Relaxed structures from a DFT study of these cases:
- isopropoxodimethylaluminium adsorbed on a full inhibitor layer of acetylacetone (enol) (bound by Hacac + OH* → C5H7O2* + H2O; 3.6 per nm²) on amorphous Al2O3 with 7.2 OH per nm²
- the reaction O-H* + AlMe2(OiPr) → O-AlMe(OiPr)* + CH4 (AlMe2(OiPr) = isopropoxodimethylaluminium) at a full inhibitor layer of acetylacetone (enol) (bound by Hacac + OH* → C5H7O2* + H2O; 3.6 per nm²) on amorphous Al2O3 with 7.2 OH per nm²
- the reaction O-H* + AlMe2(OiPr) → O-AlMe2* + iPrOH (AlMe2(OiPr) = isopropoxodimethylaluminium) at a full inhibitor layer of acetylacetone (enol) (bound by Hacac + OH* → C5H7O2* + H2O; 3.6 per nm²) on amorphous Al2O3 with 7.2 OH per nm²
- the reaction [C5H7O2]* + AlMe2(OiPr) → Me* + [C5H7O2]AlMe(OiPr)* (AlMe2(OiPr) = isopropoxodimethylaluminium) at a full inhibitor layer of acetylacetone (enol) (bound by Hacac + OH* → C5H7O2* + H2O; 3.6 per nm²) on amorphous Al2O3 with 7.2 OH per nm²
- isopropoxodimethylaluminium adsorbed on a full inhibitor layer of acetylacetone (enol) (bound by Hacac + OH* → C5H7O2* + H2O; 3.6 per nm²), less one molecule per cell, on amorphous Al2O3 with 7.2 OH per nm²
- the reaction O-H* + AlMe2(OiPr) → O-AlMe2* + iPrOH (AlMe2(OiPr) = isopropoxodimethylaluminium) at a full inhibitor layer of acetylacetone (enol) (bound by Hacac + OH* → C5H7O2* + H2O; 3.6 per nm²), less one molecule per cell, on amorphous Al2O3 with 7.2 OH per nm²
- the reaction O-H* + AlMe2(OiPr) → O-AlMe(OiPr)* + CH4 (AlMe2(OiPr) = isopropoxodimethylaluminium) at a full inhibitor layer of acetylacetone (enol) (bound by Hacac + OH* → C5H7O2* + H2O; 3.6 per nm²), less one molecule per cell, on amorphous Al2O3 with 7.2 OH per nm²
- the reaction [C5H7O2]* + AlMe2(OiPr) → Me* + [C5H7O2]AlMe(OiPr)* (AlMe2(OiPr) = isopropoxodimethylaluminium) at a full inhibitor layer of acetylacetone (enol) (bound by Hacac + OH* → C5H7O2* + H2O; 3.6 per nm²), less one molecule per cell, on amorphous Al2O3 with 7.2 OH per nm²

They can include metastable forms and reference structures, such as a clean host or a free molecule. Learned potentials proposed many of the starting structures, and made any amorphous part.

A slab (Al37C25H51O66), relaxed in r2SCAN+rVV10 with the first 52 atoms held:
179
Lattice="10.3634 0 0 -0.0736 10.699 0 0 0 32.5" pbc="T T F"
H 0.559 4.656 6
H 9.607 0.713 6.199
H 5.632 10.403 6.731
O 0.467 5.129 6.829
O 9.748 10.666 6.761
H 9.216 6.821 7.071
O 5.081 10.394 7.52
H 5.85 3.325 7.611
H 1.074 0.032 7.696
O 8.667 6.339 7.703
O 9.895 2.857 7.856
O 7.309 9.059 7.923
O 7.394 1.112 8.008
O 5.21 2.731 8.013
O 2.407 3.369 8.13
Al 9.449 4.684 8.081
Al 1.776 5.05 8.104
O 2.843 6.349 8.106
Al 8.641 10.293 8.097
O 1.708 0.529 8.281
Al 1.059 2.227 8.485
Al 5.694 1.061 8.626
O 7.882 4.029 8.639
O 9.609 8.793 8.656
Al 8.473 2.212 8.85
Al 5.698 9.097 8.78
Al 8.071 7.672 8.858
O 3.776 9.044 9.201
Al 3.864 3.176 9.336
O 0.419 4.942 9.326
O 9.387 0.712 9.424
Al 3.141 7.388 9.432
O 4.031 1.361 9.509
O 6.329 7.542 9.528
Al 2.936 10.63 9.5
O 5.972 10.427 9.972
Al 6.879 4.149 10.114
O 0.801 2.328 10.245
O 5.134 4.168 10.174
Al 10.305 8.272 10.16
O 1.593 7.613 10.329
O 9.011 7.104 10.36
O 7.605 2.534 10.503
O 2.728 4.054 10.619
Al 0.226 0.58 10.739
O 4.096 6.629 10.674
Al 0.954 4.024 10.781
O 1.936 10.629 10.955
O 7.274 5.504 11.122
Al 5.875 6.843 11.183
O 9.971 9.604 11.252
Al 4.009 4.947 11.604
Al 5.88 10.112 11.65
Al 8.884 5.948 11.728
O 10.02 4.54 11.93
Al 8.01 1.818 12.082
Al 2.002 7.273 12.073
O 9.715 1.294 12.2
O 6.413 8.466 12.24
O 2.478 5.645 12.52
O 6.841 0.598 12.562
O 5.231 5.972 12.603
O 0.269 7.392 12.621
O 4.387 10.488 12.561
O 4.534 3.531 12.72
Al 2.532 10.387 12.693
Al 10.079 9.086 12.893
O 2.709 8.545 13.089
O 7.707 3.156 13.18
O 2.32 1.369 13.355
O 8.598 5.905 13.578
O 0.812 10.214 13.585
Al 0.269 1.167 13.739
Al 6.036 3.324 13.728
Al 3.522 2.544 13.786
Al 9.537 4.302 13.777
Al 7.126 8.532 13.952
O 8.88 8.497 14.013
Al 5.426 0.207 14.054
O 0.264 2.896 14.242
Al 2.276 5.3 14.236
Al 5.175 6.148 14.299
Al 9.99 6.969 14.4
O 5.11 1.886 14.468
H 1.195 3.222 14.541
O 0.562 5.456 14.465
O 2.638 3.699 14.736
O 6.024 4.685 14.836
O 3.496 6.543 14.797
O 6.516 7.154 14.843
O 6.755 10.069 14.811
O 9.208 0.994 14.955
Al 2.899 8.262 14.971
O 4.024 9.785 15.043
O 1.028 8.043 15.19
O 8.654 4.084 15.427
Al 7.547 5.572 15.364
H 0.606 8.782 15.656
Al 9.255 2.513 15.934
H 2.516 1.372 16.001
H 4.208 9.88 15.991
Al 8.019 0.108 16.067
O 9.096 6.565 16.06
H 1.251 0.216 16.403
H 3.908 3.111 16.734
O 9.208 9.656 16.694
C 1.985 0.909 16.834
H 1.257 6.499 16.756
O 0.375 2.633 16.884
H 0.842 4.792 16.917
H 3.12 5.507 16.89
O 3.117 8.273 16.879
H 5.622 3.322 17.143
O 6.8 5.751 17.072
O 8.227 1.674 17.151
H 4.74 6.054 17.218
C 9.587 6.069 17.197
C 0.665 5.793 17.321
O 6.645 10.281 17.318
C 4.691 2.847 17.441
H 2.663 0.353 17.475
H 4.84 1.768 17.466
C 1.217 1.948 17.567
C 3.724 6.041 17.615
H 0.792 8.281 17.676
C 3.258 7.444 17.872
C 9.18 9.081 17.857
C 7.382 5.806 18.193
C 8.781 5.806 18.272
H 4.425 3.186 18.437
H 0.97 5.798 18.366
C 0.135 8.732 18.413
C 6.851 9.593 18.371
H 3.738 5.463 18.535
C 8.043 8.91 18.618
H 0.623 9.67 18.691
Al 8.322 1.939 18.938
C 1.408 2.229 18.914
H 5.028 8.845 19.086
H 9.246 5.569 19.215
C 3.029 7.753 19.21
O 9.649 3.206 19.299
H 5.766 6.572 19.338
H 0.069 8.101 19.296
O 2.786 10.112 19.32
H 2.284 1.829 19.406
C 6.548 5.816 19.422
C 5.778 9.58 19.386
H 5.276 10.545 19.416
H 6.079 4.831 19.51
O 6.853 2.596 19.598
H 8.153 8.416 19.571
C 0.5 2.998 19.65
H 3.109 6.904 19.879
C 2.747 9.001 19.856
H 9.955 0.123 19.977
C 9.02 0.617 20.241
H 4.419 1.735 20.305
H 7.153 5.998 20.307
H 6.148 9.299 20.372
H 8.253 10.549 20.581
H 4.575 3.445 20.739
C 6.415 2.323 20.913
H 0.717 4.668 20.935
C 4.898 2.431 20.995
C 0.916 3.592 20.96
H 9.244 1.232 21.124
H 6.683 1.29 21.188
H 1.969 3.422 21.175
C 2.405 8.943 21.334
H 1.398 9.347 21.469
H 0.302 3.179 21.765
H 8.16 3.242 21.808
H 6.727 4.276 21.801
H 2.45 7.941 21.76
C 7.076 3.25 21.931
H 3.084 9.603 21.879
H 4.552 2.208 22.008
H 6.84 2.938 22.952

A slab (Al37C24H47O66), relaxed in r2SCAN+rVV10 with the first 52 atoms held:
174
Lattice="10.3634 0 0 -0.0736 10.699 0 0 0 32.5" pbc="T T F"
H 0.559 4.656 6
H 9.607 0.713 6.199
H 5.632 10.403 6.731
O 0.467 5.129 6.829
O 9.748 10.666 6.761
H 9.216 6.821 7.071
O 5.081 10.394 7.52
H 5.85 3.325 7.611
H 1.074 0.032 7.696
O 8.667 6.339 7.703
O 9.895 2.857 7.856
O 7.309 9.059 7.923
O 7.394 1.112 8.008
O 5.21 2.731 8.013
O 2.407 3.369 8.13
Al 9.449 4.684 8.081
Al 1.776 5.05 8.104
O 2.843 6.349 8.106
Al 8.641 10.293 8.097
O 1.708 0.529 8.281
Al 1.059 2.227 8.485
Al 5.694 1.061 8.626
O 7.882 4.029 8.639
O 9.609 8.793 8.656
Al 8.473 2.212 8.85
Al 5.698 9.097 8.78
Al 8.071 7.672 8.858
O 3.776 9.044 9.201
Al 3.864 3.176 9.336
O 0.419 4.942 9.326
O 9.387 0.712 9.424
Al 3.141 7.388 9.432
O 4.031 1.361 9.509
O 6.329 7.542 9.528
Al 2.936 10.63 9.5
O 5.972 10.427 9.972
Al 6.879 4.149 10.114
O 0.801 2.328 10.245
O 5.134 4.168 10.174
Al 10.305 8.272 10.16
O 1.593 7.613 10.329
O 9.011 7.104 10.36
O 7.605 2.534 10.503
O 2.728 4.054 10.619
Al 0.226 0.58 10.739
O 4.096 6.629 10.674
Al 0.954 4.024 10.781
O 1.936 10.629 10.955
O 7.274 5.504 11.122
Al 5.875 6.843 11.183
O 9.971 9.604 11.252
Al 4.009 4.947 11.604
Al 8.884 5.944 11.726
Al 5.878 10.121 11.65
O 10.024 4.541 11.934
Al 8.014 1.826 12.088
Al 2 7.274 12.07
O 9.719 1.3 12.196
O 6.403 8.466 12.231
O 2.476 5.646 12.52
O 6.826 0.62 12.556
O 5.233 5.965 12.603
O 0.268 7.394 12.619
O 4.379 10.49 12.559
O 4.529 3.528 12.737
Al 2.526 10.391 12.695
Al 10.076 9.09 12.89
O 2.708 8.545 13.086
O 7.712 3.166 13.191
O 2.321 1.369 13.379
O 8.597 5.901 13.577
O 0.811 10.216 13.58
Al 0.264 1.168 13.744
Al 6.037 3.315 13.738
Al 3.517 2.549 13.817
Al 9.537 4.307 13.787
Al 7.115 8.516 13.938
O 8.869 8.499 13.995
Al 5.4 0.207 14.053
O 0.263 2.905 14.244
Al 2.273 5.308 14.235
Al 5.175 6.134 14.3
Al 9.981 6.977 14.388
O 5.106 1.886 14.495
H 1.198 3.224 14.539
O 0.562 5.47 14.477
O 2.634 3.714 14.756
O 3.498 6.542 14.796
O 6.513 7.143 14.841
O 6.729 10.055 14.776
O 9.181 0.998 14.907
O 6.025 4.672 14.854
Al 2.892 8.261 14.959
O 4.001 9.792 15.049
O 1.018 8.06 15.181
Al 7.546 5.557 15.384
O 8.696 4.088 15.463
H 0.606 8.82 15.622
Al 9.304 2.49 15.936
Al 7.973 0.124 16.006
O 9.06 6.609 16.035
H 4.19 9.885 15.997
H 2.719 1.209 16.122
O 0.563 2.196 16.689
O 9.137 9.664 16.666
H 1.218 6.618 16.758
H 0.764 4.933 16.933
H 3.059 5.486 16.9
O 3.11 8.246 16.865
H 3.598 2.457 17.042
C 2.828 1.682 17.097
O 8.153 1.679 17.052
O 6.787 5.754 17.09
H 4.696 5.991 17.22
C 9.545 6.237 17.213
C 0.614 5.937 17.341
O 6.566 10.31 17.26
C 1.528 2.275 17.516
C 3.681 6.008 17.62
H 0.763 8.448 17.719
H 3.142 0.932 17.826
C 3.245 7.429 17.862
C 9.144 9.237 17.887
C 7.342 5.977 18.204
C 8.732 6.095 18.304
H 0.93 5.949 18.38
C 0.11 8.932 18.438
C 6.801 9.743 18.377
H 3.679 5.44 18.548
O 9.487 3.375 18.695
C 8.029 9.169 18.7
H 0.591 9.89 18.654
Al 8.175 2.093 18.793
C 1.423 2.881 18.775
H 5.017 8.92 19.107
C 3.03 7.77 19.196
O 2.692 10.12 19.192
C 0.256 3.404 19.305
H 9.191 5.981 19.273
H 5.713 6.796 19.29
H 5.133 10.647 19.326
O 6.687 2.775 19.38
H 2.317 2.918 19.378
C 6.485 6.034 19.416
H 0.067 8.358 19.361
C 5.707 9.724 19.371
H 5.996 5.063 19.52
H 4.213 1.926 19.69
H 8.163 8.777 19.697
C 2.73 9.041 19.789
H 9.907 0.475 19.934
H 3.132 6.947 19.894
C 8.98 0.979 20.217
H 4.326 3.601 20.258
H 7.069 6.248 20.308
H 6.072 9.54 20.381
C 4.586 2.563 20.492
H 0.695 5.098 20.531
C 6.094 2.426 20.613
C 0.308 4.079 20.647
H 8.333 0.232 20.678
H 6.316 1.375 20.855
H 9.252 1.679 21.018
H 9.675 4.139 21.082
H 0.983 3.553 21.322
C 2.479 9.053 21.287
H 4.081 2.279 21.419
H 1.546 9.589 21.477
H 6.375 4.322 21.633
H 2.434 8.062 21.738
H 7.713 3.178 21.84
C 6.628 3.269 21.768
H 3.276 9.628 21.767
H 6.199 2.936 22.717

A slab (Al36C20H38O65), relaxed in r2SCAN+rVV10 with the first 52 atoms held:
159
Lattice="10.3634 0 0 -0.0736 10.699 0 0 0 30" pbc="T T F"
H 0.559 4.656 6
H 9.607 0.713 6.199
H 5.632 10.403 6.731
O 0.467 5.129 6.829
O 9.748 10.666 6.761
H 9.216 6.821 7.071
O 5.081 10.394 7.52
H 5.85 3.325 7.611
H 1.074 0.032 7.696
O 8.667 6.339 7.703
O 9.895 2.857 7.856
O 7.309 9.059 7.923
O 7.394 1.112 8.008
O 5.21 2.731 8.013
O 2.407 3.369 8.13
Al 9.449 4.684 8.081
Al 1.776 5.05 8.104
O 2.843 6.349 8.106
Al 8.641 10.293 8.097
O 1.708 0.529 8.281
Al 1.059 2.227 8.485
Al 5.694 1.061 8.626
O 7.882 4.029 8.639
O 9.609 8.793 8.656
Al 8.473 2.212 8.85
Al 5.698 9.097 8.78
Al 8.071 7.672 8.858
O 3.776 9.044 9.201
Al 3.864 3.176 9.336
O 0.419 4.942 9.326
O 9.387 0.712 9.424
Al 3.141 7.388 9.432
O 4.031 1.361 9.509
O 6.329 7.542 9.528
Al 2.936 10.63 9.5
O 5.972 10.427 9.972
Al 6.879 4.149 10.114
O 0.801 2.328 10.245
O 5.134 4.168 10.174
Al 10.305 8.272 10.16
O 1.593 7.613 10.329
O 9.011 7.104 10.36
O 7.605 2.534 10.503
O 2.728 4.054 10.619
Al 0.226 0.58 10.739
O 4.096 6.629 10.674
Al 0.954 4.024 10.781
O 1.936 10.629 10.955
O 7.274 5.504 11.122
Al 5.875 6.843 11.183
O 9.971 9.604 11.252
Al 4.009 4.947 11.604
Al 5.906 10.121 11.649
Al 8.881 5.946 11.722
O 10.029 4.578 11.924
Al 8.032 1.828 12.088
Al 2.004 7.267 12.06
O 9.723 1.276 12.222
O 6.417 8.442 12.203
O 2.476 5.644 12.535
O 4.408 10.49 12.532
O 6.872 0.593 12.579
O 5.235 5.971 12.605
O 0.281 7.418 12.63
O 4.553 3.531 12.728
Al 2.553 10.412 12.69
Al 10.1 9.12 12.891
O 2.738 8.55 13.038
O 7.723 3.163 13.188
O 2.357 1.381 13.38
O 8.626 5.936 13.59
O 0.837 10.241 13.582
Al 6.055 3.291 13.743
Al 0.329 1.225 13.764
Al 3.538 2.567 13.822
Al 9.581 4.323 13.799
Al 7.117 8.444 13.885
O 0.381 2.983 14.034
O 8.875 8.546 14.005
Al 5.395 0.2 14.055
Al 2.295 5.317 14.258
Al 5.172 6.098 14.303
Al 10.017 7.006 14.39
O 5.104 1.879 14.48
H 1.216 3.259 14.51
O 0.59 5.504 14.544
O 2.744 3.757 14.804
O 3.518 6.554 14.802
O 6.52 7.107 14.84
O 6.702 9.945 14.758
O 6.036 4.652 14.862
Al 2.92 8.295 14.871
O 3.943 9.905 14.987
O 9.356 1.09 15.053
O 1.052 8.095 15.141
O 8.704 4.147 15.442
Al 7.55 5.569 15.366
H 0.625 8.885 15.522
Al 8.002 10.658 15.782
H 3.994 10.074 15.952
O 9.05 6.694 16.06
O 7.385 1.616 16.193
Al 8.983 2.565 16.165
O 9.505 9.715 16.473
O 0.408 2.575 16.736
O 3.212 8.327 16.698
H 6.695 1.757 16.844
H 1.488 10.607 16.92
H 2.817 3.387 16.958
H 0.893 5.537 17.019
H 1.126 7.262 17.044
O 6.797 5.67 17.117
H 2.938 5.794 17.206
C 9.491 6.539 17.282
O 7.134 10.046 17.413
H 4.646 5.99 17.457
C 0.578 6.458 17.521
C 9.923 10.089 17.634
H 2.854 1.854 17.797
C 0.972 2.857 17.847
C 3.666 6.277 17.846
C 3.534 7.769 17.801
C 1.02 10.207 17.82
C 2.46 2.876 17.856
O 3.959 10.672 17.939
O 8.5 2.914 17.994
H 1.466 9.232 18.014
C 7.307 5.995 18.226
C 8.647 6.361 18.359
C 7.686 10.172 18.549
H 0.805 6.387 18.582
H 1.323 0.158 18.662
C 9.066 10.348 18.695
H 2.85 3.341 18.761
H 3.575 5.901 18.865
C 3.728 8.533 18.945
C 3.795 9.964 18.942
C 0.247 3.101 19.02
C 9.218 3.064 19.034
H 9.084 6.393 19.347
H 5.806 5.065 19.434
C 6.443 5.949 19.447
H 5.787 6.825 19.432
H 6.239 0.327 19.743
H 6.158 9.275 19.709
H 9.487 10.582 19.663
C 6.814 10.147 19.758
H 0.783 3.28 19.942
H 3.788 8.021 19.898
H 4.02 0.982 20.236
H 7.484 3.541 20.192
C 8.483 3.137 20.341
C 3.622 10.643 20.293
H 7.039 5.979 20.357
H 2.561 10.625 20.561
H 8.371 2.118 20.726
H 7.393 10.134 20.68
H 9.025 3.719 21.086
H 4.161 10.123 21.087

A slab (Al36C20H38O65), relaxed in r2SCAN+rVV10 with the first 52 atoms held:
159
Lattice="10.3634 0 0 -0.0736 10.699 0 0 0 30" pbc="T T F"
H 0.559 4.656 6
H 9.607 0.713 6.199
H 5.632 10.403 6.731
O 0.467 5.129 6.829
O 9.748 10.666 6.761
H 9.216 6.821 7.071
O 5.081 10.394 7.52
H 5.85 3.325 7.611
H 1.074 0.032 7.696
O 8.667 6.339 7.703
O 9.895 2.857 7.856
O 7.309 9.059 7.923
O 7.394 1.112 8.008
O 5.21 2.731 8.013
O 2.407 3.369 8.13
Al 9.449 4.684 8.081
Al 1.776 5.05 8.104
O 2.843 6.349 8.106
Al 8.641 10.293 8.097
O 1.708 0.529 8.281
Al 1.059 2.227 8.485
Al 5.694 1.061 8.626
O 7.882 4.029 8.639
O 9.609 8.793 8.656
Al 8.473 2.212 8.85
Al 5.698 9.097 8.78
Al 8.071 7.672 8.858
O 3.776 9.044 9.201
Al 3.864 3.176 9.336
O 0.419 4.942 9.326
O 9.387 0.712 9.424
Al 3.141 7.388 9.432
O 4.031 1.361 9.509
O 6.329 7.542 9.528
Al 2.936 10.63 9.5
O 5.972 10.427 9.972
Al 6.879 4.149 10.114
O 0.801 2.328 10.245
O 5.134 4.168 10.174
Al 10.305 8.272 10.16
O 1.593 7.613 10.329
O 9.011 7.104 10.36
O 7.605 2.534 10.503
O 2.728 4.054 10.619
Al 0.226 0.58 10.739
O 4.096 6.629 10.674
Al 0.954 4.024 10.781
O 1.936 10.629 10.955
O 7.274 5.504 11.122
Al 5.875 6.843 11.183
O 9.971 9.604 11.252
Al 4.009 4.947 11.604
Al 5.954 10.11 11.649
Al 8.881 5.957 11.734
O 10.027 4.584 11.925
Al 8.059 1.821 12.072
Al 1.967 7.257 12.068
O 9.754 1.267 12.232
O 6.439 8.421 12.213
O 2.47 5.649 12.546
O 4.431 10.479 12.488
O 6.963 0.545 12.568
O 5.223 5.979 12.616
O 0.228 7.418 12.635
O 4.555 3.518 12.701
Al 2.582 10.366 12.686
Al 10.046 9.118 12.881
O 2.726 8.524 13.031
O 7.735 3.144 13.175
O 2.349 1.349 13.369
O 8.62 5.944 13.609
O 0.822 10.197 13.605
Al 0.409 1.228 13.739
Al 6.058 3.264 13.717
Al 3.532 2.56 13.792
Al 9.582 4.319 13.804
Al 7.09 8.412 13.915
O 0.396 2.984 14.005
Al 5.308 0.154 14.07
O 8.853 8.61 14.071
Al 2.293 5.323 14.274
Al 5.166 6.072 14.32
O 5.09 1.854 14.432
Al 10.006 7.007 14.443
H 1.215 3.27 14.505
O 0.586 5.507 14.551
O 2.747 3.751 14.768
O 6.038 4.619 14.833
O 6.625 9.921 14.766
O 3.52 6.551 14.856
O 6.512 7.078 14.874
Al 2.91 8.283 14.901
O 3.849 9.909 14.902
H 0.793 9.052 14.959
O 9.485 1.035 15.095
O 1.035 8.116 15.127
O 8.699 4.096 15.433
Al 7.551 5.531 15.382
Al 8.091 0.015 15.56
H 3.857 10.244 15.862
O 7.367 1.59 16.038
O 9.056 6.638 16.101
Al 9.015 2.533 16.184
H 6.572 1.722 16.564
O 0.444 2.793 16.695
O 3.049 8.464 16.728
H 0.418 0.433 16.949
H 1.155 5.777 16.877
H 2.801 3.731 17.029
O 8.452 9.768 16.98
O 4.312 0.35 17.148
O 6.819 5.485 17.107
H 0.907 9.485 17.062
C 9.553 6.328 17.286
H 1.007 7.471 17.269
C 0.639 6.485 17.532
H 2.957 2.102 17.608
C 0.367 10.265 17.604
H 4.833 6.462 17.708
C 1.012 2.902 17.832
C 2.491 3.07 17.838
H 3.109 6.137 17.787
C 3.669 8.212 17.822
C 9.352 9.774 17.929
O 8.578 2.486 18.008
C 7.431 5.505 18.212
C 3.895 6.777 18.177
C 8.79 5.821 18.311
C 4.506 10.515 18.256
H 0.94 10.486 18.502
H 0.875 6.255 18.568
C 4.18 9.198 18.652
H 2.855 3.414 18.806
H 6.468 0.55 18.865
C 0.308 2.798 19.039
O 6.955 8.321 19.028
H 5.14 1.681 19.145
C 9.309 2.532 19.06
C 5.428 0.63 19.202
H 5.881 4.446 19.228
C 9.112 9.305 19.198
H 9.279 5.678 19.263
H 3.999 6.642 19.253
C 6.654 5.183 19.444
H 4.619 8.86 19.579
C 7.935 8.644 19.696
H 6.179 6.114 19.766
H 9.938 9.402 19.894
H 0.854 2.842 19.97
H 5.382 0.276 20.232
H 7.305 4.842 20.247
C 8.617 2.208 20.347
H 7.593 2.578 20.333
H 8.563 1.116 20.422
H 9.155 2.588 21.213
C 7.983 8.29 21.177
H 8.775 7.557 21.359
H 7.028 7.871 21.49
H 8.219 9.167 21.785

A slab (Al37C25H51O66), relaxed in r2SCAN+rVV10 with the first 52 atoms held:
179
Lattice="10.3634 0 0 -0.0736 10.699 0 0 0 32.5" pbc="T T F"
H 0.559 4.656 6
H 9.607 0.713 6.199
H 5.632 10.403 6.731
O 0.467 5.129 6.829
O 9.748 10.666 6.761
H 9.216 6.821 7.071
O 5.081 10.394 7.52
H 5.85 3.325 7.611
H 1.074 0.032 7.696
O 8.667 6.339 7.703
O 9.895 2.857 7.856
O 7.309 9.059 7.923
O 7.394 1.112 8.008
O 5.21 2.731 8.013
O 2.407 3.369 8.13
Al 9.449 4.684 8.081
Al 1.776 5.05 8.104
O 2.843 6.349 8.106
Al 8.641 10.293 8.097
O 1.708 0.529 8.281
Al 1.059 2.227 8.485
Al 5.694 1.061 8.626
O 7.882 4.029 8.639
O 9.609 8.793 8.656
Al 8.473 2.212 8.85
Al 5.698 9.097 8.78
Al 8.071 7.672 8.858
O 3.776 9.044 9.201
Al 3.864 3.176 9.336
O 0.419 4.942 9.326
O 9.387 0.712 9.424
Al 3.141 7.388 9.432
O 4.031 1.361 9.509
O 6.329 7.542 9.528
Al 2.936 10.63 9.5
O 5.972 10.427 9.972
Al 6.879 4.149 10.114
O 0.801 2.328 10.245
O 5.134 4.168 10.174
Al 10.305 8.272 10.16
O 1.593 7.613 10.329
O 9.011 7.104 10.36
O 7.605 2.534 10.503
O 2.728 4.054 10.619
Al 0.226 0.58 10.739
O 4.096 6.629 10.674
Al 0.954 4.024 10.781
O 1.936 10.629 10.955
O 7.274 5.504 11.122
Al 5.875 6.843 11.183
O 9.971 9.604 11.252
Al 4.009 4.947 11.604
Al 5.942 10.112 11.649
Al 8.88 5.953 11.736
O 10.032 4.586 11.928
Al 8.054 1.824 12.076
Al 1.974 7.26 12.067
O 9.748 1.261 12.237
O 6.434 8.423 12.209
O 2.473 5.649 12.542
O 4.416 10.48 12.486
O 6.934 0.568 12.554
O 5.227 5.977 12.614
O 0.241 7.422 12.642
O 4.556 3.52 12.705
Al 2.57 10.369 12.686
Al 10.042 9.119 12.881
O 2.73 8.525 13.036
O 7.734 3.148 13.18
O 2.343 1.348 13.372
O 8.625 5.934 13.614
O 0.821 10.193 13.603
Al 6.059 3.259 13.726
Al 0.389 1.215 13.761
Al 3.526 2.56 13.787
Al 9.594 4.321 13.81
Al 7.087 8.426 13.914
O 0.391 2.977 14.012
Al 5.3 0.164 14.058
O 8.853 8.584 14.057
Al 2.299 5.323 14.267
Al 5.177 6.073 14.317
O 5.076 1.858 14.443
Al 10.014 7.017 14.44
H 1.217 3.26 14.503
O 0.596 5.516 14.555
O 6.608 9.938 14.733
O 2.741 3.75 14.764
O 6.046 4.621 14.84
O 3.527 6.547 14.848
O 6.519 7.082 14.877
Al 2.917 8.281 14.898
O 3.844 9.912 14.914
H 0.797 9.069 15.002
O 9.482 1.01 15.124
O 1.049 8.135 15.158
O 8.726 4.099 15.445
Al 7.568 5.524 15.375
Al 8.053 0.011 15.636
H 3.906 10.201 15.878
O 7.363 1.646 16.03
O 9.062 6.647 16.095
Al 9.041 2.519 16.177
H 6.577 1.811 16.559
O 0.488 2.712 16.679
O 3.156 8.405 16.739
H 1.157 5.905 16.857
H 2.822 3.824 16.989
O 6.847 5.483 17.117
O 4.449 0.245 17.223
H 9.302 9.091 17.171
C 8.351 9.624 17.22
C 9.55 6.399 17.293
H 0.97 7.581 17.307
H 7.572 8.871 17.383
H 3.017 2.192 17.521
H 4.771 6.151 17.539
C 0.63 6.577 17.541
C 1.05 2.967 17.794
C 2.532 3.139 17.787
H 3.03 6.092 17.757
C 3.863 8.059 17.752
H 0.491 0.093 17.893
H 1.713 9.61 17.904
O 8.616 2.539 18.016
C 3.932 6.601 18.078
H 8.393 10.241 18.126
C 7.444 5.564 18.23
C 8.782 5.946 18.343
C 4.736 10.35 18.267
C 1.274 10.431 18.473
H 2.075 0.531 18.57
H 0.866 6.326 18.571
C 4.533 8.974 18.556
H 2.904 3.476 18.755
H 6.552 0.704 18.893
C 0.339 3.022 18.998
C 9.345 2.725 19.052
H 4.086 6.437 19.143
C 5.555 0.479 19.286
H 5.977 4.414 19.271
H 9.267 5.849 19.306
H 5.038 1.434 19.411
C 6.675 5.228 19.467
H 4.998 8.591 19.456
H 6.098 6.107 19.762
O 0.094 8.879 19.795
C 0.793 9.953 19.79
H 0.874 3.201 19.919
H 7.368 8.286 19.94
H 5.591 10.679 20.247
H 7.599 2.588 20.28
H 7.343 4.988 20.292
C 8.68 2.535 20.382
H 1.993 5.483 20.407
H 2.279 7.199 20.726
H 8.941 1.54 20.76
H 1.768 0.862 20.871
C 7.654 8.36 20.994
C 1.087 10.672 20.962
H 9.032 3.266 21.111
C 2.172 6.218 21.196
Al 9.575 8.14 21.2
H 7.343 9.353 21.333
O 10.168 6.556 21.53
H 7.066 7.629 21.556
H 3.115 5.972 21.692
H 0.678 4.088 22.068
C 1.01 6.211 22.18
C 0.636 10.303 22.225
O 10.259 9.274 22.453
C 0.848 4.848 22.836
H 1.225 6.947 22.973
H 1.728 1.243 23.187
C 1.057 0.421 23.426
H 1.741 4.574 23.402
H -0.009 4.851 23.511
H 0.138 0.821 23.861
H 1.437 10.477 24.183
